Relaxed structures from a DFT study of N on S's site beside a vacancy of S across the layer in free-standing monolayer 2H-WS2

They can include metastable forms and reference structures, such as a clean host or a free molecule. Learned potentials proposed many of the starting structures, and made any amorphous part.

A slab (NS70W36, charge +2, net moment 1 μB), relaxed in r2SCAN+rVV10:
107
Lattice="19.0199 0 0 -9.5099 16.4717 0 0 0 19" pbc="T T F"
S 3.135 1.838 7.929
S 6.337 1.828 7.934
S 9.509 1.828 7.941
S 12.682 1.829 7.933
S 15.885 1.838 7.928
S -1.576 4.542 7.929
S 1.575 4.541 7.929
S 4.757 4.576 7.934
S 7.925 4.573 7.934
S 11.094 4.573 7.933
S 14.262 4.576 7.933
S -3.168 7.319 7.933
S -0.001 7.298 7.946
S 3.167 7.318 7.933
S 6.339 7.321 7.933
S 9.509 7.32 7.935
S 12.68 7.322 7.934
S -4.755 10.066 7.941
S -1.584 10.061 7.946
S 1.584 10.06 7.946
S 4.753 10.065 7.941
S 7.923 10.065 7.933
S 11.096 10.065 7.934
S -6.34 12.813 7.934
S -3.174 12.814 7.946
S -0.001 12.81 7.95
S 3.173 12.814 7.945
S 6.341 12.813 7.933
S 9.51 12.807 7.934
S -7.948 15.58 7.93
S -4.775 15.567 7.948
S -1.59 15.558 7.946
S 1.59 15.557 7.945
S 4.774 15.567 7.946
S 7.949 15.581 7.929
W 3.136 0.019 9.505
W 6.33 0.006 9.503
W 9.511 0 9.504
W 12.688 0.008 9.502
W 15.883 0.019 9.503
W 4.751 2.741 9.49
W 7.92 2.747 9.498
W 11.098 2.746 9.497
W 14.27 2.741 9.488
W 1.599 2.753 9.498
W 17.42 2.754 9.499
W -3.166 5.488 9.489
W 0 5.451 9.503
W 3.164 5.488 9.489
W 6.341 5.491 9.493
W 9.51 5.488 9.495
W 12.677 5.492 9.493
W -1.588 8.225 9.503
W 1.586 8.223 9.502
W 4.755 8.23 9.498
W 7.923 8.237 9.495
W 11.094 8.235 9.495
W 14.266 8.23 9.498
W -3.173 10.979 9.504
W 0.001 10.975 9.507
W 3.171 10.981 9.504
W 6.342 10.982 9.498
W 9.51 10.977 9.494
W 12.676 10.984 9.498
W -7.924 13.73 9.49
W -4.765 13.729 9.503
W -1.589 13.729 9.508
W 1.588 13.727 9.507
W 4.767 13.729 9.502
W 7.924 13.732 9.489
W 9.51 16.451 9.5
N -0.001 1.828 10.088
S 4.754 4.575 11.048
S 14.264 4.574 11.047
S 9.509 12.81 11.048
S 6.331 1.836 11.062
S 9.51 1.834 11.059
S 12.689 1.837 11.061
S 3.134 1.856 11.072
S 15.885 1.855 11.071
S -1.591 4.532 11.071
S 1.589 4.531 11.071
S 7.924 4.577 11.057
S 11.095 4.576 11.057
S -3.172 7.309 11.062
S 0 7.296 11.058
S 3.171 7.309 11.062
S 6.341 7.318 11.057
S 9.509 7.32 11.055
S 12.678 7.318 11.057
S -4.76 10.062 11.06
S -1.587 10.057 11.064
S 1.587 10.057 11.064
S 4.758 10.062 11.059
S 7.926 10.065 11.058
S 11.093 10.064 11.058
S -6.35 12.814 11.063
S -3.178 12.813 11.065
S 0 12.81 11.066
S 3.178 12.814 11.064
S 6.35 12.814 11.061
S -7.965 15.572 11.072
S -4.776 15.568 11.06
S -1.591 15.562 11.065
S 1.592 15.561 11.064
S 4.776 15.568 11.058
S 7.964 15.573 11.072

A slab (NS70W36, charge +1), relaxed in r2SCAN+rVV10:
107
Lattice="19.0199 0 0 -9.5099 16.4717 0 0 0 19" pbc="T T F"
S 3.137 1.838 7.929
S 6.338 1.829 7.929
S 9.51 1.828 7.935
S 12.682 1.829 7.929
S 15.883 1.838 7.928
S -1.576 4.542 7.928
S 1.576 4.542 7.928
S 4.758 4.577 7.93
S 7.926 4.574 7.928
S 11.093 4.574 7.928
S 14.261 4.577 7.93
S -3.168 7.319 7.929
S 0 7.299 7.944
S 3.168 7.319 7.929
S 6.339 7.322 7.928
S 9.51 7.32 7.928
S 12.68 7.322 7.928
S -4.754 10.066 7.935
S -1.584 10.061 7.939
S 1.584 10.061 7.939
S 4.753 10.066 7.935
S 7.923 10.065 7.928
S 11.097 10.065 7.928
S -6.34 12.813 7.93
S -3.174 12.814 7.94
S 0 12.811 7.943
S 3.173 12.814 7.94
S 6.34 12.813 7.929
S 9.51 12.807 7.931
S -7.949 15.58 7.929
S -4.774 15.567 7.945
S -1.59 15.557 7.94
S 1.589 15.557 7.94
S 4.774 15.567 7.944
S 7.949 15.58 7.929
W 3.138 0.018 9.504
W 6.333 0.007 9.5
W 9.51 0.001 9.5
W 12.687 0.007 9.5
W 15.882 0.018 9.503
W 4.752 2.742 9.488
W 7.921 2.746 9.495
W 11.099 2.746 9.494
W 14.268 2.742 9.488
W 1.6 2.754 9.5
W 17.42 2.754 9.5
W -3.166 5.489 9.488
W 0 5.453 9.503
W 3.166 5.489 9.488
W 6.344 5.492 9.49
W 9.51 5.489 9.491
W 12.676 5.492 9.49
W -1.588 8.226 9.5
W 1.588 8.226 9.499
W 4.754 8.232 9.494
W 7.924 8.236 9.491
W 11.095 8.236 9.491
W 14.266 8.231 9.494
W -6.343 10.983 9.495
W -3.171 10.98 9.5
W 0 10.976 9.503
W 3.171 10.98 9.5
W 6.343 10.983 9.494
W 9.51 10.976 9.491
W -7.923 13.73 9.488
W -4.765 13.728 9.5
W -1.589 13.728 9.503
W 1.589 13.728 9.503
W 4.765 13.728 9.5
W 7.923 13.73 9.488
W 9.51 16.452 9.501
N 0 1.829 10.09
S 4.757 4.577 11.047
S 14.263 4.576 11.047
S 9.51 12.808 11.048
S 6.334 1.837 11.061
S 9.51 1.834 11.058
S 12.687 1.836 11.061
S 3.138 1.856 11.072
S 15.882 1.856 11.071
S -1.591 4.534 11.071
S 1.591 4.534 11.071
S 7.925 4.577 11.056
S 11.094 4.577 11.056
S -3.173 7.311 11.061
S 0 7.3 11.058
S 3.172 7.312 11.061
S 6.342 7.32 11.056
S 9.51 7.32 11.054
S 12.678 7.32 11.056
S -4.759 10.063 11.058
S -1.587 10.059 11.063
S 1.586 10.059 11.063
S 4.758 10.063 11.058
S 7.926 10.064 11.056
S 11.093 10.064 11.056
S -6.349 12.813 11.062
S -3.177 12.813 11.063
S 0 12.811 11.064
S 3.176 12.813 11.063
S 6.348 12.813 11.061
S -7.963 15.571 11.072
S -4.773 15.566 11.058
S -1.59 15.561 11.064
S 1.59 15.561 11.063
S 4.773 15.567 11.058
S 7.963 15.571 11.072

A slab (NS70W36, charge +1, net moment 2 μB), relaxed in r2SCAN+rVV10:
107
Lattice="19.0199 0 0 -9.5099 16.4717 0 0 0 19" pbc="T T F"
S 3.116 1.83 7.915
S 6.331 1.828 7.913
S 9.51 1.831 7.918
S 12.694 1.84 7.926
S 15.913 1.854 7.948
S 1.558 4.529 7.915
S -1.583 4.582 7.908
S 4.747 4.571 7.914
S 7.922 4.573 7.912
S 11.094 4.574 7.918
S 14.263 4.582 7.929
S -3.172 7.331 7.92
S 0.001 7.31 7.93
S 3.164 7.313 7.914
S 6.336 7.318 7.912
S 9.507 7.318 7.914
S 12.678 7.323 7.918
S -4.751 10.067 7.92
S -1.581 10.067 7.923
S 1.588 10.064 7.922
S 4.755 10.065 7.918
S 7.924 10.064 7.918
S 11.097 10.062 7.918
S -6.331 12.804 7.919
S -3.167 12.814 7.923
S 0.004 12.813 7.923
S 3.179 12.815 7.924
S 6.356 12.818 7.926
S 9.515 12.805 7.928
S -7.917 15.553 7.906
S -4.763 15.562 7.929
S -1.585 15.559 7.922
S 1.593 15.562 7.924
S 4.765 15.562 7.93
S 7.977 15.598 7.946
W 3.15 0.002 9.492
W 6.337 0.005 9.484
W 9.512 0.003 9.483
W 12.689 0.011 9.489
W 15.849 -0.001 9.502
W 1.557 2.729 9.477
W 4.739 2.736 9.471
W 7.917 2.745 9.478
W 11.094 2.746 9.483
W 14.279 2.75 9.495
W -1.611 2.855 9.532
W -3.179 5.51 9.487
W -0.008 5.471 9.493
W 3.155 5.481 9.472
W 6.336 5.488 9.473
W 9.505 5.489 9.478
W 12.675 5.496 9.484
W -4.757 8.24 9.484
W -1.585 8.238 9.488
W 1.589 8.23 9.484
W 4.751 8.229 9.478
W 7.922 8.232 9.478
W 11.091 8.233 9.481
W -6.337 10.976 9.484
W -3.168 10.982 9.486
W 0.005 10.982 9.486
W 3.174 10.98 9.483
W 6.34 10.979 9.483
W 9.513 10.973 9.483
W -7.912 13.708 9.486
W -4.753 13.724 9.487
W -1.582 13.729 9.486
W 1.59 13.729 9.485
W 4.77 13.728 9.489
W 7.936 13.736 9.495
W -9.428 16.392 9.53
N -0.074 1.785 10.022
S 6.327 1.836 11.043
S 9.504 1.834 11.044
S 3.119 1.852 11.046
S 1.579 4.519 11.046
S 4.748 4.571 11.029
S 7.918 4.575 11.04
S 11.088 4.576 11.044
S 14.256 4.588 11.049
S 0.004 7.315 11.048
S 3.17 7.306 11.043
S 6.336 7.314 11.04
S 9.504 7.317 11.043
S 12.674 7.325 11.047
S -4.753 10.066 11.049
S -1.581 10.069 11.05
S 1.59 10.063 11.047
S 4.756 10.059 11.044
S 7.923 10.058 11.044
S 11.096 10.058 11.047
S -3.165 12.813 11.049
S 0.005 12.814 11.048
S 3.177 12.811 11.047
S 9.517 12.797 11.049
S -4.758 15.563 11.047
S -1.585 15.562 11.047
S 1.589 15.562 11.047
S 12.683 1.841 11.052
S 15.873 1.827 11.072
S -1.598 4.602 11.094
S -3.175 7.335 11.053
S -6.33 12.799 11.052
S 6.351 12.808 11.052
S -7.908 15.531 11.092
S 4.755 15.556 11.055
S 7.934 15.577 11.072

A slab (NS70W36, net moment 1 μB), relaxed in r2SCAN+rVV10:
107
Lattice="19.0199 0 0 -9.5099 16.4717 0 0 0 19" pbc="T T F"
S 3.155 1.836 7.926
S 6.343 1.828 7.925
S 9.51 1.826 7.928
S 12.677 1.826 7.924
S 15.864 1.83 7.92
S -1.579 4.511 7.936
S 1.583 4.515 7.938
S 4.756 4.571 7.935
S 7.926 4.573 7.923
S 11.095 4.572 7.922
S 14.265 4.57 7.932
S -3.166 7.306 7.922
S 0.001 7.293 7.933
S 3.168 7.308 7.924
S 6.339 7.319 7.92
S 9.51 7.321 7.918
S 12.682 7.319 7.918
S -4.754 10.065 7.92
S -1.584 10.057 7.923
S 1.584 10.057 7.924
S 4.754 10.065 7.921
S 7.923 10.069 7.912
S 11.097 10.069 7.911
S -6.341 12.822 7.912
S -3.172 12.813 7.924
S 0 12.809 7.927
S 3.171 12.812 7.925
S 6.339 12.821 7.912
S 9.51 12.821 7.91
S -7.947 15.607 7.914
S -4.767 15.567 7.934
S -1.588 15.556 7.929
S 1.587 15.555 7.929
S 4.764 15.565 7.934
S 7.941 15.603 7.912
W -0.006 0.035 9.471
W 3.153 0.018 9.497
W 6.339 0.003 9.493
W 12.68 0.002 9.493
W 15.865 0.016 9.496
W 1.649 2.739 9.536
W 4.767 2.736 9.493
W 7.926 2.744 9.489
W 11.095 2.743 9.489
W 14.255 2.735 9.489
W 17.379 2.726 9.523
W -3.163 5.482 9.491
W 0.001 5.457 9.499
W 3.166 5.486 9.495
W 6.345 5.492 9.487
W 9.511 5.491 9.483
W 12.677 5.491 9.485
W -4.753 8.231 9.482
W -1.587 8.224 9.487
W 1.588 8.224 9.488
W 4.754 8.233 9.483
W 7.925 8.24 9.478
W 11.096 8.24 9.477
W -6.343 10.989 9.476
W -3.17 10.979 9.483
W 0 10.974 9.486
W 3.17 10.979 9.484
W 6.343 10.989 9.477
W 9.51 10.986 9.471
W -7.926 13.746 9.467
W -4.762 13.729 9.485
W -1.587 13.724 9.489
W 1.586 13.724 9.489
W 4.76 13.728 9.486
W 7.924 13.743 9.467
W 0 16.468 9.491
N 0.005 1.867 10.102
S 4.762 4.578 11.049
S 7.929 4.578 11.049
S 11.093 4.578 11.048
S 14.26 4.576 11.046
S 0 7.304 11.047
S 6.344 7.326 11.045
S 9.511 7.326 11.041
S 12.678 7.324 11.044
S -4.76 10.067 11.04
S -1.587 10.058 11.046
S 1.586 10.059 11.047
S 4.761 10.068 11.042
S 7.928 10.073 11.037
S 11.092 10.073 11.037
S -6.354 12.822 11.041
S -3.176 12.809 11.047
S -0.001 12.805 11.049
S 3.175 12.809 11.048
S 6.353 12.821 11.042
S 9.51 12.821 11.024
S -7.971 15.589 11.046
S 7.97 15.586 11.046
S 3.178 1.835 11.09
S 6.349 1.829 11.06
S 9.511 1.829 11.052
S 12.674 1.829 11.058
S 15.848 1.837 11.083
S -1.577 4.553 11.074
S 1.58 4.563 11.081
S -3.172 7.313 11.051
S 3.173 7.317 11.053
S -4.765 15.557 11.051
S -1.586 15.553 11.054
S 1.586 15.553 11.054
S 4.764 15.557 11.051

A slab (NS70W36, net moment 1 μB), relaxed in r2SCAN+rVV10:
107
Lattice="19.0199 0 0 -9.5099 16.4717 0 0 0 19" pbc="T T F"
S 3.098 1.835 7.943
S 6.321 1.83 7.929
S 9.51 1.829 7.931
S 12.7 1.83 7.932
S 15.922 1.834 7.944
S -1.554 4.51 7.944
S 1.554 4.511 7.943
S 4.744 4.568 7.928
S 7.922 4.571 7.926
S 11.099 4.571 7.927
S 14.276 4.568 7.93
S -3.161 7.303 7.931
S 0 7.29 7.941
S 3.161 7.303 7.93
S 6.336 7.318 7.926
S 9.51 7.32 7.925
S 12.685 7.318 7.927
S -4.755 10.065 7.931
S -1.584 10.057 7.935
S 1.584 10.057 7.935
S 4.755 10.065 7.931
S 7.924 10.07 7.926
S 11.096 10.07 7.927
S -6.35 12.827 7.93
S -3.177 12.815 7.935
S 0 12.811 7.935
S 3.177 12.815 7.935
S 6.35 12.827 7.931
S 9.51 12.822 7.929
S -7.966 15.614 7.944
S -4.781 15.571 7.94
S -1.592 15.559 7.934
S 1.593 15.559 7.935
S 4.781 15.571 7.942
S 7.965 15.614 7.945
W 3.135 0.019 9.508
W 6.327 0.005 9.495
W 9.51 0.001 9.494
W 12.693 0.005 9.497
W 15.885 0.019 9.51
W 0 0.087 9.515
W -1.507 2.7 9.514
W 1.508 2.7 9.513
W 4.73 2.743 9.49
W 7.916 2.743 9.49
W 11.104 2.743 9.491
W 14.29 2.743 9.492
W 0 5.45 9.508
W -3.156 5.469 9.492
W 3.156 5.469 9.49
W 6.335 5.487 9.487
W 9.51 5.488 9.487
W 12.685 5.487 9.489
W -4.749 8.228 9.491
W -1.584 8.221 9.496
W 1.584 8.221 9.495
W 4.75 8.228 9.49
W 7.923 8.236 9.487
W 11.097 8.236 9.488
W -6.343 10.988 9.491
W -3.171 10.979 9.494
W 0 10.976 9.495
W 3.171 10.979 9.494
W 6.343 10.988 9.49
W 9.51 10.985 9.489
W -7.936 13.747 9.491
W -4.767 13.734 9.495
W -1.589 13.728 9.495
W 1.589 13.728 9.496
W 4.767 13.734 9.497
W 7.936 13.747 9.492
N 0.001 1.829 10.461
S 4.748 4.571 11.049
S 7.922 4.574 11.05
S 6.338 7.318 11.049
S 9.51 7.32 11.048
S 3.115 1.849 11.073
S 6.323 1.835 11.054
S 9.51 1.833 11.051
S 12.697 1.835 11.056
S 15.906 1.849 11.075
S -1.574 4.517 11.073
S 1.575 4.517 11.072
S 11.097 4.574 11.051
S 14.272 4.57 11.051
S -3.166 7.303 11.056
S 0 7.301 11.058
S 3.167 7.303 11.055
S 12.682 7.318 11.051
S -4.758 10.063 11.052
S -1.586 10.058 11.056
S 1.586 10.058 11.055
S 4.758 10.063 11.051
S 7.926 10.067 11.05
S 11.094 10.067 11.051
S -6.353 12.822 11.056
S -3.177 12.813 11.055
S 0 12.81 11.056
S 3.177 12.812 11.056
S 6.353 12.821 11.056
S 9.51 12.818 11.05
S -7.969 15.593 11.074
S -4.771 15.565 11.058
S -1.591 15.56 11.055
S 1.59 15.56 11.056
S 4.771 15.565 11.059
S 7.97 15.593 11.074

A slab (NS70W36, charge +1), relaxed in HSE06:
107
Lattice="18.9535 0 0 -9.4768 16.4142 0 0 0 19" pbc="T T F"
S 3.13 1.833 7.932
S 6.316 1.822 7.934
S 9.477 1.822 7.94
S 12.637 1.822 7.934
S 15.824 1.833 7.932
S -1.573 4.529 7.932
S 1.573 4.529 7.932
S 4.743 4.562 7.935
S 7.899 4.558 7.932
S 11.055 4.558 7.932
S 14.211 4.562 7.935
S -3.157 7.295 7.934
S 0 7.273 7.949
S 3.157 7.295 7.933
S 6.317 7.297 7.932
S 9.477 7.295 7.933
S 12.636 7.297 7.932
S -4.737 10.032 7.94
S -1.578 10.026 7.945
S 1.578 10.026 7.945
S 4.737 10.032 7.94
S 7.895 10.03 7.932
S 11.058 10.03 7.932
S -6.317 12.768 7.934
S -3.162 12.77 7.945
S 0 12.766 7.948
S 3.162 12.77 7.945
S 6.317 12.768 7.934
S 9.477 12.762 7.935
S -7.92 15.523 7.933
S -4.758 15.513 7.95
S -1.584 15.503 7.945
S 1.584 15.503 7.945
S 4.758 15.513 7.95
S 7.92 15.523 7.933
W 3.126 0.019 9.504
W 6.311 0.007 9.5
W 9.477 0.001 9.501
W 12.643 0.007 9.501
W 15.828 0.019 9.504
W 1.596 2.745 9.501
W 4.737 2.733 9.488
W 7.894 2.737 9.495
W 11.06 2.737 9.495
W 14.217 2.733 9.488
W 17.358 2.745 9.501
W 0 5.433 9.503
W -3.156 5.471 9.488
W 3.156 5.472 9.488
W 6.322 5.474 9.49
W 9.477 5.47 9.491
W 12.631 5.474 9.491
W -4.738 8.203 9.495
W -1.582 8.197 9.5
W 1.582 8.197 9.5
W 4.738 8.203 9.494
W 7.896 8.207 9.491
W 11.057 8.207 9.491
W -6.32 10.945 9.495
W -3.159 10.942 9.501
W 0 10.938 9.503
W 3.159 10.942 9.501
W 6.32 10.945 9.495
W 9.477 10.938 9.491
W -7.895 13.681 9.489
W -4.748 13.681 9.5
W -1.583 13.68 9.503
W 1.583 13.68 9.504
W 4.748 13.681 9.5
W 7.895 13.681 9.489
W 9.477 16.394 9.502
N 0.001 1.823 10.085
S 4.742 4.561 11.043
S 14.212 4.561 11.043
S 9.477 7.295 11.049
S 9.477 12.762 11.043
S 6.313 1.83 11.057
S 9.477 1.828 11.054
S 12.641 1.83 11.057
S 3.13 1.852 11.068
S 15.824 1.852 11.067
S -1.59 4.519 11.067
S 1.589 4.52 11.067
S 7.898 4.561 11.051
S 11.055 4.561 11.052
S -3.162 7.287 11.057
S 0 7.274 11.053
S 3.162 7.287 11.057
S 6.32 7.295 11.051
S 12.634 7.295 11.052
S -4.742 10.029 11.054
S -1.581 10.024 11.059
S 1.581 10.024 11.059
S 4.742 10.029 11.054
S 7.899 10.029 11.051
S 11.055 10.029 11.052
S -6.326 12.768 11.057
S -3.165 12.768 11.059
S 0 12.766 11.06
S 3.165 12.768 11.059
S 6.326 12.768 11.057
S -7.936 15.513 11.068
S -4.756 15.513 11.054
S -1.584 15.507 11.059
S 1.584 15.507 11.059
S 4.757 15.513 11.054
S 7.936 15.513 11.068

A slab (NS70W36, net moment 1 μB), relaxed in HSE06:
107
Lattice="18.9535 0 0 -9.4768 16.4142 0 0 0 19" pbc="T T F"
S 3.148 1.827 7.93
S 6.322 1.82 7.931
S 9.477 1.82 7.934
S 12.632 1.821 7.931
S 15.805 1.828 7.929
S -1.579 4.5 7.943
S 1.578 4.499 7.943
S 4.739 4.555 7.94
S 7.898 4.557 7.929
S 11.056 4.557 7.929
S 14.214 4.555 7.941
S -3.157 7.282 7.93
S 0 7.268 7.94
S 3.156 7.282 7.929
S 6.317 7.293 7.925
S 9.477 7.295 7.924
S 12.637 7.294 7.926
S -4.737 10.03 7.927
S -1.579 10.022 7.93
S 1.578 10.022 7.929
S 4.737 10.03 7.925
S 7.896 10.033 7.917
S 11.058 10.033 7.918
S -6.317 12.777 7.919
S -3.16 12.768 7.931
S 0 12.764 7.933
S 3.16 12.768 7.929
S 6.318 12.777 7.917
S 9.477 12.775 7.915
S -7.915 15.548 7.919
S -4.749 15.512 7.941
S -1.582 15.501 7.936
S 1.581 15.502 7.935
S 4.749 15.513 7.939
S 7.917 15.548 7.918
W 0.001 0.038 9.472
W 3.143 0.016 9.499
W 6.318 0.002 9.496
W 12.636 0.002 9.494
W 15.811 0.016 9.497
W 1.639 2.723 9.533
W 4.75 2.726 9.493
W 7.898 2.734 9.491
W 11.055 2.734 9.491
W 14.202 2.726 9.493
W 17.313 2.725 9.534
W 0 5.44 9.501
W -3.155 5.465 9.496
W 3.154 5.465 9.495
W 6.322 5.473 9.487
W 9.477 5.472 9.485
W 12.631 5.473 9.488
W -4.738 8.204 9.485
W -1.582 8.196 9.489
W 1.582 8.196 9.488
W 4.737 8.204 9.483
W 7.897 8.211 9.479
W 11.057 8.211 9.48
W -3.159 10.941 9.486
W 0 10.936 9.487
W 3.159 10.941 9.484
W 9.477 10.947 9.471
W -6.321 10.951 9.478
W 6.321 10.951 9.477
W -7.898 13.696 9.469
W -4.744 13.68 9.487
W -1.581 13.676 9.491
W 1.581 13.676 9.49
W 4.744 13.681 9.485
W 7.899 13.696 9.468
W 0 16.411 9.493
N -0.001 1.865 10.109
S 9.477 1.822 11.049
S 4.745 4.561 11.044
S 7.9 4.562 11.046
S 11.053 4.562 11.046
S 14.208 4.561 11.045
S -3.162 7.291 11.05
S 0 7.279 11.044
S 3.162 7.291 11.048
S 6.321 7.3 11.041
S 9.476 7.301 11.038
S 12.632 7.3 11.042
S -4.744 10.033 11.039
S -1.581 10.024 11.044
S 1.582 10.024 11.043
S 4.744 10.033 11.037
S 7.9 10.038 11.033
S 11.053 10.038 11.034
S -6.332 12.776 11.038
S -3.164 12.764 11.045
S 0.001 12.76 11.046
S 3.165 12.764 11.043
S 6.332 12.776 11.037
S 9.476 12.776 11.021
S -7.945 15.531 11.043
S -4.748 15.503 11.048
S 4.748 15.503 11.046
S 7.945 15.531 11.041
S 3.168 1.831 11.085
S 6.326 1.822 11.056
S 12.627 1.822 11.056
S 15.784 1.829 11.084
S -1.574 4.546 11.076
S 1.574 4.545 11.075
S -1.58 15.498 11.051
S 1.581 15.498 11.05

A slab (NS70W36, net moment 1 μB), relaxed in HSE06:
107
Lattice="18.9535 0 0 -9.4768 16.4142 0 0 0 19" pbc="T T F"
S 3.089 1.828 7.947
S 6.299 1.824 7.935
S 9.477 1.823 7.936
S 12.656 1.824 7.937
S 15.864 1.828 7.949
S -1.549 4.496 7.949
S 1.548 4.497 7.948
S 4.728 4.553 7.932
S 7.894 4.556 7.93
S 11.06 4.556 7.931
S 14.226 4.553 7.934
S -3.149 7.278 7.936
S 0 7.265 7.947
S 3.149 7.278 7.935
S 6.313 7.293 7.93
S 9.477 7.295 7.929
S 12.641 7.293 7.931
S -4.738 10.031 7.936
S -1.579 10.023 7.94
S 1.579 10.023 7.94
S 4.738 10.031 7.936
S 7.896 10.036 7.93
S 11.057 10.035 7.93
S -6.328 12.783 7.935
S -3.165 12.771 7.94
S 0 12.767 7.942
S 3.166 12.772 7.941
S 6.328 12.783 7.936
S 9.477 12.778 7.933
S -4.764 15.517 7.946
S -1.587 15.505 7.94
S 1.587 15.505 7.941
S 4.765 15.517 7.948
S -7.937 15.56 7.948
S 7.936 15.56 7.949
W 3.124 0.02 9.509
W 6.305 0.006 9.496
W 9.477 0.001 9.495
W 12.649 0.006 9.498
W 15.829 0.02 9.511
W 0 0.088 9.516
W -1.503 2.691 9.516
W 1.503 2.692 9.515
W 4.714 2.735 9.49
W 7.889 2.734 9.49
W 11.065 2.734 9.491
W 14.24 2.735 9.493
W 0 5.431 9.51
W -3.146 5.45 9.492
W 3.146 5.45 9.49
W 6.313 5.469 9.487
W 9.477 5.469 9.487
W 12.64 5.468 9.489
W -4.733 8.2 9.491
W -1.578 8.193 9.497
W 1.578 8.193 9.496
W 4.733 8.2 9.49
W 7.896 8.208 9.486
W 11.058 8.208 9.487
W -3.16 10.942 9.494
W 0 10.938 9.497
W 3.16 10.942 9.495
W 9.477 10.948 9.488
W -6.321 10.951 9.49
W 6.321 10.951 9.491
W -7.909 13.7 9.491
W -4.75 13.686 9.496
W -1.583 13.681 9.497
W 1.583 13.681 9.497
W 4.75 13.686 9.498
W 7.909 13.7 9.492
N 0 1.824 10.461
S 9.476 1.828 11.047
S 4.732 4.556 11.044
S 7.895 4.559 11.045
S 11.058 4.559 11.046
S 14.221 4.556 11.046
S 6.317 7.293 11.045
S 9.477 7.295 11.043
S 12.637 7.293 11.046
S -4.742 10.029 11.047
S 4.742 10.028 11.047
S 7.898 10.032 11.045
S 11.055 10.033 11.045
S 9.477 12.773 11.046
S 3.105 1.845 11.069
S 6.302 1.83 11.05
S 12.652 1.83 11.052
S 15.849 1.845 11.071
S -1.571 4.502 11.07
S 1.571 4.502 11.069
S -3.156 7.278 11.051
S 0 7.277 11.055
S 3.156 7.278 11.05
S -1.581 10.024 11.052
S 1.581 10.024 11.052
S -6.331 12.777 11.051
S -3.166 12.769 11.052
S 0 12.766 11.052
S 3.166 12.768 11.052
S 6.331 12.777 11.052
S -7.942 15.538 11.069
S -4.754 15.511 11.054
S -1.585 15.507 11.052
S 1.584 15.507 11.053
S 4.754 15.511 11.056
S 7.943 15.538 11.07

A slab (NS70W36, charge -1), relaxed in r2SCAN+rVV10:
107
Lattice="19.0199 0 0 -9.5099 16.4717 0 0 0 19" pbc="T T F"
S 3.075 1.835 7.947
S 6.311 1.83 7.929
S 9.51 1.83 7.93
S 12.709 1.83 7.932
S 15.944 1.834 7.949
S -1.542 4.49 7.948
S 1.542 4.49 7.947
S 4.739 4.565 7.926
S 7.919 4.57 7.926
S 11.101 4.57 7.927
S 14.281 4.565 7.929
S -3.157 7.294 7.931
S 0 7.285 7.938
S 3.156 7.294 7.93
S 6.333 7.317 7.926
S 9.51 7.32 7.926
S 12.687 7.316 7.927
S -4.755 10.065 7.93
S -1.585 10.055 7.933
S 1.584 10.056 7.933
S 4.755 10.065 7.93
S 7.924 10.073 7.927
S 11.096 10.072 7.927
S -6.356 12.835 7.93
S -3.179 12.816 7.933
S 0 12.811 7.933
S 3.178 12.816 7.934
S 6.355 12.835 7.931
S 9.51 12.829 7.928
S -7.978 15.635 7.948
S -4.786 15.573 7.937
S -1.594 15.56 7.933
S 1.594 15.56 7.934
S 4.785 15.573 7.94
S 7.977 15.635 7.949
W 3.131 0.021 9.507
W 6.323 0.005 9.492
W 9.51 0.001 9.491
W 12.697 0.004 9.495
W 15.889 0.021 9.509
W 0 0.165 9.514
W -1.443 2.662 9.514
W 1.442 2.662 9.513
W 4.718 2.745 9.49
W 7.913 2.741 9.488
W 11.107 2.741 9.49
W 14.302 2.745 9.493
W 0 5.445 9.507
W -3.152 5.457 9.492
W 3.152 5.457 9.49
W 6.331 5.484 9.486
W 9.51 5.487 9.486
W 12.689 5.484 9.488
W -4.746 8.226 9.489
W -1.582 8.218 9.493
W 1.581 8.218 9.493
W 4.746 8.226 9.488
W 7.922 8.236 9.486
W 11.097 8.236 9.487
W -6.343 10.993 9.489
W -3.172 10.979 9.491
W 0 10.976 9.492
W 3.171 10.979 9.491
W 6.343 10.993 9.489
W 9.51 10.991 9.488
W -4.769 13.738 9.493
W -1.589 13.728 9.492
W 1.589 13.728 9.493
W 4.768 13.737 9.494
W -7.945 13.757 9.491
W 7.944 13.757 9.492
N 0 1.83 10.652
S 9.509 1.832 11.048
S 4.742 4.567 11.048
S 7.92 4.572 11.047
S 11.099 4.572 11.048
S 6.335 7.317 11.047
S 9.51 7.32 11.046
S 12.684 7.317 11.048
S -4.758 10.064 11.048
S 4.757 10.063 11.048
S 7.925 10.07 11.048
S 11.095 10.07 11.048
S 3.095 1.846 11.072
S 6.315 1.835 11.051
S 12.704 1.835 11.054
S 15.925 1.846 11.074
S -1.561 4.502 11.073
S 1.562 4.502 11.072
S 14.278 4.567 11.051
S -3.162 7.296 11.053
S 0 7.298 11.056
S 3.162 7.296 11.051
S -1.586 10.057 11.051
S 1.586 10.057 11.051
S -6.357 12.829 11.052
S -3.178 12.814 11.051
S 0 12.81 11.052
S 3.177 12.813 11.052
S 6.357 12.829 11.053
S 9.51 12.825 11.05
S -7.977 15.612 11.072
S -4.774 15.567 11.056
S -1.592 15.561 11.051
S 1.591 15.561 11.052
S 4.774 15.567 11.058
S 7.978 15.612 11.074
